Relaxed structures from a DFT study of one added water molecule (whole or as two hydroxyls) in amorphous InGaZnO4 of low density (5.24 g/cm³)

They can include metastable forms and reference structures, such as a clean host or a free molecule. Learned potentials proposed many of the starting structures, and made any amorphous part.

A periodic cell (24 Ga, 24 In, 96 O and 24 Zn atoms), relaxed in r2SCAN:
168
Lattice="13.4749 0 0 0 13.4749 0 0 0 13.4749" pbc="T T T"
In 7.398 5.5 0.121
O 9.366 12.261 0.247
O 2.83 5.616 0.264
O 1.222 8.668 0.374
O 10.897 1.362 0.502
O 5.798 7.152 0.491
O 13.425 0.088 0.692
O 11.618 4.036 0.708
O 10.24 6.837 0.779
O 2.856 0.417 1.021
Zn 10.435 8.714 0.992
In 1.153 6.706 1.169
In 9.749 2.96 1.504
O 8.705 9.481 1.455
Zn 0.255 9.976 1.473
O 1.199 4.203 1.71
Ga 1.313 12.987 1.736
Zn 11.979 0.7 1.941
Zn 8.842 12.994 1.952
O 7.903 5.319 2.071
Zn 4.879 7.013 2.148
O 11.979 9.431 2.095
O 1.455 11.237 2.209
Zn 9.669 5.967 2.4
O 12.92 6.437 2.386
O 7.191 11.85 2.397
O 8.931 1.309 2.514
O 4.989 5.099 2.545
In 12.724 4.224 2.575
O 2.734 6.888 2.557
Ga 3.365 0.944 2.795
In 3.013 4.529 2.764
Ga 8.294 10.418 2.916
O 10.456 4.221 3.056
O 12.546 12.722 3.206
O 12.171 2.07 3.312
O 1.797 0.172 3.404
O 9.629 11.658 3.44
O 3.53 2.616 3.47
O 4.871 0.262 3.599
In 6.703 4.751 3.625
In 11.882 7.803 3.603
In 11.642 10.957 3.621
Ga 6.147 12.451 3.748
O 9.999 7.031 3.933
O 4.885 7.686 3.98
O 6.656 2.797 4.07
Zn 8.164 1.678 4.221
Ga 3.126 7.167 4.326
In 1.367 11.776 4.347
O 7.936 9.498 4.49
O 0.153 10.105 4.525
O 5.38 10.967 4.524
Zn 5.046 2.04 4.632
O 13.106 4.316 4.701
O 2.817 5.374 4.788
O 11.023 9.425 4.768
In 12.37 0.569 4.875
In 10.996 3.359 4.908
O 7.396 13.228 5.029
O 7.787 5.551 5.211
In 6.022 8.907 5.166
Zn 9.159 12.231 5.319
O 12.948 7.372 5.421
O 2.311 8.286 5.467
O 9.34 2.334 5.558
Ga 9.456 6.283 5.552
Ga 9.43 9.327 5.636
Ga 0.553 8.818 5.753
O 0.312 12.898 5.835
O 10.736 13.153 5.829
Ga 12.652 5.653 5.944
O 10.864 5.19 5.998
O 2.756 11.819 5.985
Ga 4.473 11.283 6.084
O 12.186 2.111 6.285
Zn 0.337 3.14 6.314
Ga 3.163 4.583 6.375
O 5.422 1.486 6.525
O 4.991 4.406 6.57
O 9.563 7.818 6.609
Ga 6.678 0.152 6.73
O 2.292 2.934 6.698
O 6.574 7.664 6.733
O 4.661 9.591 6.736
O 9.278 10.809 6.729
In 10.047 1.171 7.102
In 6.788 5.624 7.081
Zn 2.945 8.775 7.245
O 5.598 12.207 7.234
O 13.431 4.802 7.354
In 1.581 12.894 7.359
O 1.013 9.268 7.498
Ga 5.579 2.95 7.615
O 8.131 0.34 7.811
O 7.237 3.576 7.834
O 2.649 5.541 7.887
O 8.794 5.708 7.939
Zn 5.712 8.404 8.251
Zn 10.214 10.951 8.336
Zn 9.128 7.489 8.424
Ga 2.712 2.405 8.457
O 10.176 2.812 8.509
O 2.563 0.588 8.723
Ga 8.826 4.036 8.669
Ga 1.05 5.049 8.78
O 3.773 8.192 8.868
Ga 5.686 11.458 8.938
O 10.432 0.104 9.038
O 4.401 2.905 9.059
O 6.011 6.244 9.079
O 6.59 9.87 9.139
O 0.831 11.978 9.113
In 3.953 6.211 9.348
In 0.417 9.883 9.313
O 11.88 10.753 9.378
O 12.788 1.196 9.517
O 1.481 3.345 9.453
O 3.994 11.126 9.512
Zn 12.347 12.77 9.497
Ga 8.477 13.12 9.555
Ga 11.064 1.785 9.746
O 0.647 6.422 9.851
O 9.205 8.532 9.935
O 9.118 11.371 9.914
O 6.615 12.711 9.86
Ga 8.023 9.913 10.305
In 2.611 12.449 10.313
O 8.359 4.293 10.415
Zn 3.821 9.389 10.458
Zn 0.589 2.05 10.596
Zn 7.091 5.763 10.616
O 1.988 10.125 10.908
O 3.425 5.163 11
Zn 5.797 0.35 11.111
O 13.116 8.766 11.074
O 8.487 0.596 11.178
In 4.644 3.436 11.225
Ga 13.011 6.787 11.201
O 6.18 2.126 11.507
O 10.596 2.191 11.455
O 11.258 6.452 11.501
O 4.719 8.119 11.549
In 11.527 10.413 11.456
In 8.22 2.664 11.635
O 11.802 12.626 11.573
O 4.007 13.375 11.624
O 1.374 0.064 11.738
Zn 9.694 7.563 11.684
O 7.887 6.893 12.047
O 7.354 9.96 12.007
O 5.907 4.952 12.127
O 0.211 2.837 12.243
Ga 0.961 9.468 12.268
In 10.11 0.182 12.43
O 3.072 2.666 12.427
Zn 6.475 8.349 12.504
In 4.325 6.363 12.584
O 10.24 9.37 12.561
Ga 13.383 12.735 12.56
Ga 2.888 0.875 12.706
Zn 11.908 2.717 12.829
O 0.148 5.99 12.826
O 13.336 10.884 12.839
In 1.557 4.168 12.971
Zn 8.626 10.558 13.295
O 8.489 3.605 13.437
Zn 11.573 5.792 13.371

A periodic cell (24 Ga, 24 In, 96 O and 24 Zn atoms), relaxed in r2SCAN:
168
Lattice="13.4749 0 0 0 13.4749 0 0 0 13.4749" pbc="T T T"
O 8.336 3.57 0.09
In 7.185 5.386 0.199
Zn 11.742 5.921 0.194
O 2.902 5.579 0.311
O 9.518 12.268 0.265
O 5.618 7.405 0.443
O 1.296 8.719 0.377
O 10.892 1.414 0.469
O 13.453 0.186 0.701
Zn 10.453 8.836 0.899
O 2.909 0.422 0.978
O 11.542 4.101 0.968
In 1.341 6.818 1.179
Zn 0.257 10.113 1.215
O 8.527 9.364 1.261
O 10.728 7.028 1.404
In 9.688 2.833 1.563
O 1.405 3.902 1.71
Ga 1.352 13.038 1.707
Zn 11.936 0.69 1.908
O 12.04 9.498 1.95
Zn 8.864 12.836 1.99
O 7.689 6.01 2.056
Zn 5.079 6.955 2.236
O 1.4 11.291 2.208
O 5.225 5.005 2.411
O 13.226 6.298 2.409
O 7.178 11.716 2.374
O 8.973 1.126 2.539
Zn 9.54 5.954 2.492
In 13.013 4.108 2.578
O 2.932 6.855 2.555
In 3.225 4.505 2.656
Ga 3.43 0.933 2.767
Ga 8.265 10.261 2.845
O 11.981 2.165 3.241
O 9.473 4.06 3.205
O 12.427 12.768 3.193
In 11.85 7.63 3.332
O 1.843 0.206 3.371
O 3.634 2.595 3.447
O 9.615 11.485 3.392
In 7.034 4.676 3.543
In 11.708 10.887 3.539
O 4.914 0.2 3.582
Ga 6.164 12.363 3.738
O 6.713 2.751 3.984
O 10.19 6.665 4.121
O 4.986 7.547 4.124
Zn 8.181 1.582 4.209
Ga 3.175 7.116 4.346
In 1.374 11.803 4.315
O 7.987 9.312 4.415
O 10.971 9.253 4.456
Zn 5.118 2.022 4.6
O 0.096 10.192 4.613
O 5.434 10.876 4.551
O 12.928 4.297 4.658
O 2.864 5.306 4.727
In 10.819 3.389 4.806
In 12.257 0.572 4.856
O 7.413 13.142 5.013
In 6.118 8.832 5.239
O 7.704 5.63 5.275
O 12.901 7.331 5.304
Zn 9.183 12.129 5.292
O 2.264 8.251 5.407
Ga 9.534 9.208 5.539
O 9.265 2.282 5.594
Ga 0.482 8.77 5.697
O 0.365 13.045 5.719
Ga 9.442 6.166 5.756
Ga 12.524 5.656 5.912
O 10.686 13.122 5.862
O 2.755 11.761 5.968
Ga 4.473 11.205 6.08
O 12.071 2.106 6.242
O 10.809 5.009 6.181
Zn 0.217 3.11 6.319
Ga 3.083 4.545 6.348
O 5.458 1.488 6.507
O 9.704 7.796 6.634
Ga 6.687 0.118 6.7
O 2.206 2.915 6.698
O 4.909 4.425 6.676
O 4.651 9.489 6.712
O 9.379 10.675 6.662
O 6.835 7.779 6.964
In 10.027 1.174 7.133
In 6.689 5.62 7.122
Zn 2.875 8.742 7.19
O 5.622 12.152 7.197
O 13.413 4.803 7.267
In 1.567 12.914 7.286
O 0.952 9.207 7.471
Ga 5.525 2.922 7.652
O 8.115 0.31 7.806
O 2.54 5.538 7.844
O 7.145 3.608 7.948
O 8.715 5.738 7.891
Zn 8.675 7.659 8.221
Zn 5.643 8.45 8.303
Zn 10.146 10.813 8.383
Ga 2.639 2.408 8.465
O 10.066 2.829 8.557
O 2.542 0.589 8.668
Ga 8.764 4.103 8.707
Ga 0.942 5.012 8.756
O 3.723 8.172 8.838
Ga 5.597 11.559 8.963
O 0.648 12.081 8.979
O 10.379 0.134 9.116
O 4.329 2.908 9.086
O 5.944 6.319 9.172
In 0.336 9.957 9.247
In 3.86 6.164 9.271
O 3.848 11.244 9.327
O 6.323 9.909 9.359
O 1.42 3.342 9.467
O 11.8 10.665 9.49
Zn 12.262 12.807 9.523
O 12.701 1.274 9.579
Ga 8.422 13.128 9.565
Ga 10.99 1.854 9.796
O 8.925 11.325 9.816
O 0.468 6.312 9.858
O 8.864 8.402 9.929
O 6.527 12.824 9.855
Zn 3.595 9.529 10.236
In 2.474 12.521 10.264
Ga 7.866 9.892 10.38
O 8.335 4.409 10.471
Zn 0.515 2.094 10.673
Zn 7.102 5.917 10.722
O 1.821 10.431 10.779
O 3.377 5.272 11.017
Zn 5.715 0.498 11.079
O 13.34 8.697 11.14
O 8.462 0.616 11.206
In 4.601 3.56 11.233
Ga 13.026 6.777 11.308
O 6.159 2.258 11.51
O 10.508 2.32 11.502
Zn 9.693 7.562 11.547
In 11.837 10.333 11.63
O 11.82 12.648 11.591
O 3.952 13.41 11.553
O 1.317 0.212 11.703
In 8.223 2.725 11.655
O 3.207 8.32 11.724
O 11.284 6.549 11.807
O 5.788 5.153 12.135
Ga 1.515 9.137 12.105
O 7.352 9.933 12.132
O 0.097 2.994 12.262
O 7.999 6.865 12.299
In 10.136 0.219 12.395
O 3.048 2.704 12.387
O 10.269 9.391 12.488
In 4.173 6.631 12.561
Ga 13.397 12.791 12.58
Ga 2.882 0.912 12.671
Zn 11.825 2.886 12.913
O 0.222 6.002 12.919
O 13.466 10.96 12.857
In 1.574 4.175 13.012
Zn 8.732 10.702 13.156
Zn 7.16 8.411 13.325

A periodic cell (24 Ga, 2 H, 24 In, 97 O and 24 Zn atoms), relaxed in r2SCAN:
171
Lattice="13.4749 0 0 0 13.4749 0 0 0 13.4749" pbc="T T T"
O 8.497 3.52 0.082
Zn 11.672 5.89 0.112
In 7.318 5.324 0.201
O 2.882 5.678 0.339
O 1.216 8.695 0.305
O 9.457 12.309 0.291
O 11.178 1.277 0.51
O 5.678 7.361 0.538
O 3.13 0.421 0.847
O 11.637 4.048 0.767
O 0.341 13.231 0.764
Zn 10.307 8.721 0.884
Zn 13.329 9.91 0.937
In 1.259 6.811 1.207
O 8.459 9.368 1.281
Ga 1.914 12.411 1.327
O 10.624 6.926 1.38
In 9.925 2.782 1.522
O 1.269 4.048 1.695
Zn 12.479 0.624 1.872
O 11.844 9.449 1.985
Zn 8.87 12.929 2.017
O 7.709 5.601 2.149
Zn 4.785 7.033 2.187
H 1.889 10.074 2.168
O 1.23 10.784 2.199
O 7.202 11.756 2.38
O 8.93 1.251 2.517
O 4.915 5.085 2.513
O 13.136 6.336 2.466
Ga 3.542 0.816 2.641
In 12.814 4.144 2.603
Zn 9.532 5.822 2.578
O 2.81 7.284 2.559
In 3.027 4.34 2.741
Ga 8.272 10.302 2.851
O 2.352 12.959 3.049
O 10.378 4.096 3.088
O 12.302 2.015 3.201
O 12.685 12.642 3.328
In 11.734 7.618 3.378
O 9.632 11.537 3.385
O 5.099 0.306 3.477
O 3.477 2.434 3.469
In 11.688 10.879 3.581
In 6.578 4.902 3.733
Ga 6.201 12.376 3.76
O 6.626 2.913 4.066
O 9.981 6.801 4.133
Zn 8.11 1.748 4.164
O 4.982 7.445 4.182
Ga 3.115 7.146 4.349
O 7.94 9.374 4.425
In 1.214 11.884 4.357
O 10.938 9.275 4.52
O 5.386 10.911 4.538
Zn 5.075 2.004 4.588
O 12.995 4.292 4.728
O 2.767 5.325 4.697
O 0.028 10.267 4.787
In 12.28 0.617 4.852
In 10.899 3.422 4.988
O 7.43 13.193 5.015
In 6.074 8.841 5.231
O 7.669 5.64 5.329
O 12.871 7.365 5.328
Zn 9.183 12.19 5.276
O 2.238 8.248 5.466
O 9.264 2.312 5.563
Ga 9.471 9.255 5.562
O 0.606 13.45 5.655
Ga 9.408 6.23 5.805
Ga 0.464 8.788 5.764
O 10.727 13.141 5.851
Ga 12.589 5.685 5.95
O 2.684 11.713 6.004
Ga 4.42 11.222 6.074
O 10.833 5.134 6.197
O 12.056 2.131 6.298
Zn 0.251 3.112 6.341
Ga 3.071 4.59 6.339
O 5.436 1.504 6.504
O 4.91 4.465 6.609
O 9.308 10.752 6.644
Ga 6.676 0.138 6.694
O 2.231 2.95 6.696
O 9.662 7.864 6.681
O 4.628 9.505 6.708
O 6.809 7.808 6.971
In 9.993 1.176 7.122
In 6.68 5.664 7.185
Zn 2.856 8.77 7.239
O 5.602 12.172 7.169
O 13.403 4.808 7.333
In 1.592 12.928 7.311
O 0.946 9.184 7.531
Ga 5.524 2.962 7.612
O 8.096 0.331 7.808
O 2.547 5.577 7.836
O 7.141 3.64 7.943
O 8.727 5.764 7.907
Zn 8.678 7.687 8.274
Zn 5.633 8.505 8.293
Zn 10.13 10.932 8.327
Ga 2.668 2.437 8.462
O 10.05 2.836 8.556
O 2.557 0.625 8.696
Ga 8.761 4.12 8.719
Ga 0.959 5.043 8.795
O 3.74 8.179 8.876
Ga 5.596 11.598 8.941
O 0.701 12.047 8.982
O 10.352 0.146 9.085
O 4.349 2.993 9.067
O 5.956 6.305 9.206
In 3.871 6.165 9.272
In 0.32 9.909 9.316
O 3.851 11.257 9.29
O 6.31 9.948 9.362
O 11.768 10.827 9.377
O 12.704 1.269 9.513
O 1.451 3.362 9.467
Zn 12.276 12.81 9.497
Ga 8.423 13.144 9.581
Ga 10.991 1.835 9.774
O 8.912 11.333 9.826
O 6.524 12.857 9.845
O 0.628 6.303 9.985
O 8.779 8.385 9.992
Zn 3.668 9.545 10.244
In 2.473 12.5 10.251
Ga 7.837 9.921 10.409
O 8.341 4.407 10.487
Zn 0.546 2.053 10.607
Zn 7.123 5.931 10.759
O 12.946 8.725 10.832
O 1.873 10.383 10.818
Zn 5.705 0.519 11.077
O 3.443 5.35 11.067
O 8.498 0.606 11.232
In 4.655 3.606 11.241
Ga 13.018 6.9 11.285
O 6.187 2.269 11.501
O 10.56 2.274 11.505
In 11.701 10.32 11.488
O 3.952 13.392 11.547
Zn 9.699 7.572 11.555
O 11.833 12.683 11.574
O 1.311 0.222 11.656
In 8.265 2.702 11.657
O 11.27 6.535 11.758
O 3.585 8.59 11.951
O 0.241 2.915 12.243
O 5.844 5.149 12.195
O 7.301 9.961 12.156
In 10.187 0.22 12.446
O 3.086 2.779 12.374
O 8.017 6.868 12.353
O 10.191 9.413 12.507
Ga 2.096 9.624 12.511
Ga 13.425 12.717 12.541
Ga 2.873 0.99 12.595
In 4.238 6.67 12.61
O 13.356 10.876 12.729
Zn 11.951 2.798 12.821
O 0.183 6.049 12.911
In 1.57 4.281 12.954
H 3.49 11.685 13.043
Zn 8.687 10.732 13.188
Zn 7.127 8.427 13.333
O 2.724 11.252 13.452

A periodic cell (24 Ga, 2 H, 24 In, 97 O and 24 Zn atoms), relaxed in HSE06:
171
Lattice="13.4749 0 0 0 13.4749 0 0 0 13.4749" pbc="T T T"
O 8.521 3.47 0.091
Zn 11.66 5.872 0.09
In 7.372 5.269 0.167
O 2.841 5.67 0.238
O 9.397 12.326 0.262
O 1.263 8.702 0.372
O 11.17 1.259 0.516
O 5.607 7.406 0.501
O 11.635 4.034 0.782
O 0.334 13.209 0.766
O 3.115 0.439 0.856
Zn 10.299 8.759 0.934
Zn 13.357 9.915 0.984
In 1.213 6.771 1.164
O 10.615 6.941 1.317
O 8.438 9.393 1.288
Ga 1.918 12.432 1.343
In 9.949 2.759 1.547
O 1.272 4.087 1.711
Zn 12.482 0.615 1.877
O 11.858 9.458 2.034
Zn 8.85 12.933 2
O 7.739 5.582 2.101
Zn 4.796 7.008 2.169
H 1.926 10.112 2.182
O 1.261 10.807 2.229
O 7.178 11.787 2.388
O 8.957 1.244 2.535
Zn 9.574 5.821 2.517
O 13.095 6.344 2.454
Ga 3.496 0.878 2.648
In 12.817 4.15 2.605
O 4.959 5.084 2.559
O 2.75 6.931 2.57
In 3.021 4.454 2.779
Ga 8.238 10.329 2.852
O 10.373 4.092 3.099
O 2.289 13.034 3.061
O 12.315 2.022 3.192
O 3.468 2.504 3.45
In 11.743 7.646 3.388
O 9.617 11.535 3.384
O 12.653 12.644 3.353
O 5.05 0.333 3.469
In 11.667 10.885 3.625
In 6.66 4.832 3.68
Ga 6.17 12.424 3.75
O 6.641 2.871 4.043
O 9.959 6.863 4.054
O 4.859 7.631 4.051
Zn 8.134 1.728 4.186
Ga 3.075 7.147 4.349
O 7.89 9.424 4.431
In 1.188 11.935 4.375
O 5.341 10.981 4.535
Zn 5.057 2.028 4.577
O 10.925 9.287 4.57
O 12.998 4.312 4.718
In 12.257 0.646 4.847
O 2.799 5.337 4.772
O 0.022 10.308 4.81
In 10.9 3.456 5.007
O 7.407 13.209 5.021
In 5.979 8.908 5.168
O 7.726 5.543 5.303
O 12.875 7.392 5.323
Zn 9.169 12.205 5.272
O 2.215 8.278 5.441
O 9.282 2.335 5.573
Ga 9.421 9.284 5.564
Ga 9.407 6.258 5.695
O 0.554 13.465 5.688
Ga 0.456 8.822 5.772
O 10.701 13.184 5.835
Ga 12.618 5.705 5.937
O 2.659 11.791 6.006
O 10.842 5.206 6.146
Ga 4.389 11.293 6.078
O 12.058 2.163 6.281
Zn 0.263 3.131 6.335
Ga 3.097 4.58 6.385
O 5.444 1.535 6.503
O 9.53 7.852 6.645
O 9.325 10.774 6.647
Ga 6.663 0.16 6.702
O 2.248 2.946 6.722
O 4.926 4.484 6.68
O 4.588 9.586 6.698
O 6.567 7.707 6.771
In 9.98 1.189 7.124
In 6.744 5.667 7.164
Zn 2.861 8.783 7.227
O 5.572 12.217 7.189
O 13.428 4.833 7.318
In 1.556 12.958 7.328
O 0.944 9.181 7.543
Ga 5.538 2.972 7.634
O 8.086 0.348 7.812
O 7.162 3.64 7.938
O 2.568 5.567 7.87
O 8.762 5.73 7.974
Zn 5.67 8.518 8.215
Zn 10.146 10.964 8.334
Zn 9.029 7.549 8.417
Ga 2.685 2.424 8.482
O 10.067 2.825 8.566
O 2.541 0.615 8.713
Ga 8.758 4.08 8.756
Ga 0.978 5.038 8.796
O 3.781 8.169 8.845
Ga 5.617 11.576 8.938
O 0.721 12.029 8.988
O 10.354 0.138 9.065
O 4.369 2.952 9.088
In 3.974 6.158 9.205
O 6.037 6.319 9.192
In 0.323 9.9 9.327
O 6.404 9.939 9.265
O 11.788 10.819 9.393
O 3.893 11.234 9.359
O 12.704 1.253 9.53
O 1.451 3.351 9.461
Zn 12.288 12.799 9.521
Ga 8.42 13.145 9.577
Ga 10.992 1.811 9.778
O 8.93 11.35 9.823
O 6.532 12.838 9.853
O 0.583 6.279 9.973
O 8.944 8.442 10.011
Zn 3.644 9.499 10.239
In 2.485 12.474 10.255
Ga 7.881 9.913 10.368
O 8.323 4.338 10.519
Zn 0.548 2.055 10.608
Zn 7.116 5.876 10.767
O 12.936 8.71 10.824
O 1.861 10.366 10.835
O 3.55 5.359 10.993
Zn 5.702 0.473 11.104
O 8.516 0.593 11.228
In 4.661 3.584 11.263
Ga 12.991 6.878 11.267
O 6.171 2.23 11.537
O 10.565 2.238 11.506
In 11.714 10.297 11.494
Zn 9.709 7.588 11.636
O 11.839 12.659 11.592
O 3.944 13.36 11.57
O 1.317 0.184 11.664
In 8.245 2.648 11.684
O 11.251 6.496 11.725
O 3.569 8.573 11.951
O 7.321 9.924 12.106
O 5.862 5.108 12.229
O 3.068 2.76 12.349
O 0.232 2.89 12.257
O 8.008 6.848 12.35
In 10.2 0.204 12.446
O 10.219 9.43 12.545
Ga 2.112 9.615 12.536
Ga 13.435 12.683 12.548
Ga 2.868 0.973 12.594
In 4.23 6.651 12.576
Zn 11.935 2.784 12.827
O 13.341 10.848 12.755
O 0.152 6.034 12.898
In 1.546 4.232 12.991
H 3.47 11.701 13.041
Zn 8.672 10.718 13.177
Zn 7.09 8.415 13.311
O 2.729 11.254 13.473

A periodic cell (24 Ga, 24 In, 96 O and 24 Zn atoms), relaxed in HSE06:
168
Lattice="13.4749 0 0 0 13.4749 0 0 0 13.4749" pbc="T T T"
O 8.399 3.526 0.062
In 7.282 5.327 0.143
Zn 11.724 5.913 0.194
O 9.466 12.288 0.247
O 2.86 5.608 0.29
O 5.544 7.474 0.432
O 1.282 8.699 0.361
O 10.934 1.384 0.478
O 0.032 0.136 0.712
O 11.577 4.078 0.936
Zn 10.439 8.826 0.909
O 2.944 0.408 0.972
In 1.293 6.81 1.173
Zn 0.262 10.094 1.216
O 8.517 9.369 1.266
O 10.693 7.012 1.398
In 9.733 2.813 1.556
O 1.386 3.927 1.736
Ga 1.416 12.987 1.698
Zn 12.022 0.689 1.915
O 7.683 5.865 2.027
O 12.036 9.487 1.963
Zn 8.843 12.85 1.985
Zn 4.938 7.011 2.187
O 1.413 11.256 2.229
O 13.177 6.297 2.402
O 7.171 11.719 2.38
O 8.94 1.149 2.516
O 5.105 5.08 2.49
Zn 9.531 5.904 2.506
In 12.979 4.109 2.579
O 2.846 6.865 2.574
In 3.153 4.501 2.734
Ga 3.45 0.93 2.76
Ga 8.259 10.271 2.845
O 9.694 4.042 3.185
O 12.434 12.746 3.224
O 12.06 2.135 3.258
In 11.807 7.626 3.33
O 1.886 0.168 3.356
O 3.633 2.589 3.446
O 9.615 11.485 3.383
In 11.705 10.879 3.538
O 4.946 0.22 3.56
In 6.858 4.761 3.577
Ga 6.174 12.372 3.747
O 6.708 2.813 3.965
O 10.087 6.765 4.095
O 4.933 7.605 4.092
Zn 8.193 1.665 4.185
In 1.36 11.812 4.328
Ga 3.142 7.137 4.351
O 7.963 9.335 4.417
O 10.974 9.264 4.466
Zn 5.142 2.015 4.587
O 5.425 10.9 4.56
O 12.96 4.306 4.654
O 0.084 10.221 4.652
In 10.872 3.371 4.83
O 2.854 5.329 4.764
In 12.264 0.562 4.87
O 7.414 13.148 5.019
In 6.089 8.844 5.219
O 7.686 5.61 5.275
O 12.885 7.342 5.289
Zn 9.194 12.132 5.286
O 2.232 8.249 5.426
Ga 9.521 9.204 5.524
O 9.292 2.289 5.588
Ga 9.426 6.175 5.719
Ga 0.458 8.78 5.705
O 0.399 13.092 5.72
Ga 12.545 5.665 5.901
O 10.687 13.14 5.871
O 2.748 11.768 5.976
O 10.819 5.049 6.122
Ga 4.466 11.223 6.085
O 12.09 2.11 6.236
Zn 0.238 3.124 6.302
Ga 3.093 4.561 6.377
O 5.482 1.504 6.503
O 9.67 7.793 6.621
O 9.402 10.672 6.647
Ga 6.691 0.12 6.698
O 2.227 2.93 6.71
O 4.916 4.44 6.691
O 4.633 9.506 6.699
O 6.781 7.761 6.918
In 10.011 1.174 7.128
In 6.701 5.627 7.135
Zn 2.859 8.751 7.197
O 5.607 12.172 7.208
O 13.428 4.817 7.256
In 1.572 12.912 7.292
O 0.927 9.197 7.487
Ga 5.528 2.93 7.653
O 8.113 0.314 7.81
O 7.144 3.617 7.949
O 2.553 5.546 7.869
O 8.722 5.722 7.897
Zn 8.733 7.624 8.243
Zn 5.645 8.481 8.266
Zn 10.156 10.822 8.374
Ga 2.654 2.405 8.469
O 10.06 2.817 8.558
O 2.533 0.588 8.671
Ga 8.761 4.09 8.71
Ga 0.945 5.013 8.752
O 3.739 8.176 8.833
Ga 5.602 11.571 8.969
O 0.662 12.077 8.974
O 10.385 0.129 9.1
O 4.342 2.896 9.091
O 5.96 6.314 9.17
In 3.89 6.177 9.263
O 6.336 9.921 9.336
In 0.334 9.964 9.251
O 3.865 11.252 9.364
O 1.43 3.343 9.453
O 11.813 10.664 9.505
Zn 12.272 12.809 9.537
O 12.698 1.274 9.59
Ga 8.429 13.124 9.562
Ga 10.986 1.837 9.79
O 8.924 11.323 9.796
O 0.432 6.279 9.864
O 8.872 8.408 9.93
O 6.537 12.827 9.862
Zn 3.596 9.524 10.244
In 2.479 12.519 10.266
Ga 7.867 9.896 10.366
O 8.327 4.377 10.475
Zn 0.513 2.117 10.657
Zn 7.09 5.888 10.723
O 1.812 10.42 10.772
O 3.446 5.278 11.001
Zn 5.721 0.483 11.102
O 13.338 8.686 11.133
O 8.494 0.608 11.2
In 4.617 3.551 11.254
Ga 13.011 6.766 11.311
O 6.169 2.251 11.52
O 10.522 2.295 11.499
In 8.236 2.69 11.641
Zn 9.69 7.577 11.553
In 11.849 10.32 11.632
O 11.828 12.641 11.607
O 3.95 13.412 11.553
O 1.333 0.184 11.711
O 3.197 8.306 11.717
O 11.271 6.548 11.803
Ga 1.512 9.116 12.093
O 7.354 9.922 12.113
O 5.803 5.139 12.176
O 0.134 2.967 12.278
O 7.991 6.861 12.301
In 10.153 0.212 12.409
O 3.062 2.707 12.405
O 10.283 9.404 12.496
In 4.165 6.623 12.563
Ga 13.411 12.771 12.583
Ga 2.887 0.912 12.67
Zn 11.845 2.863 12.895
O 0.201 5.987 12.918
O 13.459 10.944 12.856
In 1.57 4.162 13.049
Zn 8.722 10.69 13.164
Zn 7.115 8.41 13.31
